Relaxed structures: F-43m AlAs(110) on Cmm2 V2MoO8(010)

2 cells of AlAs(110) on 3 of V2MoO8(010), with [1-10] along [001]; the film is strained by −0.2% and −3.3% in the plane and +1.4% along its normal. The learned potential PET-MAD placed the film on the substrate, for up to three pairs of terminations. DFT then relaxed up to 6 Å on each side of the interface, with the rest of the substrate held and the rest of the film rigid, and the same atoms of each slab alone.

The strained slab of F-43m AlAs(110) alone (18 Al and 18 As atoms), relaxed in r2SCAN+rVV10:
36
Lattice="0 3.9991 0 -10.9626 0 0 0 0 30.24" pbc="T T F"
As -5.651 3.395 6.744
As -0.171 3.394 6.744
Al -9.98 1.394 7.43
Al -4.499 1.395 7.43
Al -6.797 3.394 8.923
Al -1.315 3.394 8.923
As -8.195 1.395 9.047
As -2.713 1.395 9.047
As -5.488 3.395 11.026
As -0.006 3.394 11.027
Al -9.571 1.395 11.078
Al -4.09 1.395 11.078
As -8.199 1.395 13.086
As -2.718 1.395 13.086
Al -6.816 3.394 13.086
Al -1.334 3.394 13.086
Al -9.556 1.394 15.119
Al -4.075 1.394 15.119
As -10.94 3.394 15.119
As -5.458 3.394 15.119
As -8.199 1.395 17.151
As -2.718 1.395 17.151
Al -6.816 3.394 17.152
Al -1.334 3.394 17.152
Al -9.576 1.396 19.155
Al -4.095 1.396 19.155
As -5.488 3.396 19.205
As -0.007 3.396 19.205
As -8.198 1.392 21.179
As -2.716 1.392 21.179
Al -6.803 3.392 21.311
Al -1.322 3.392 21.311
Al -9.996 1.397 22.787
Al -4.515 1.397 22.787
As -5.656 3.393 23.48
As -0.175 3.393 23.48
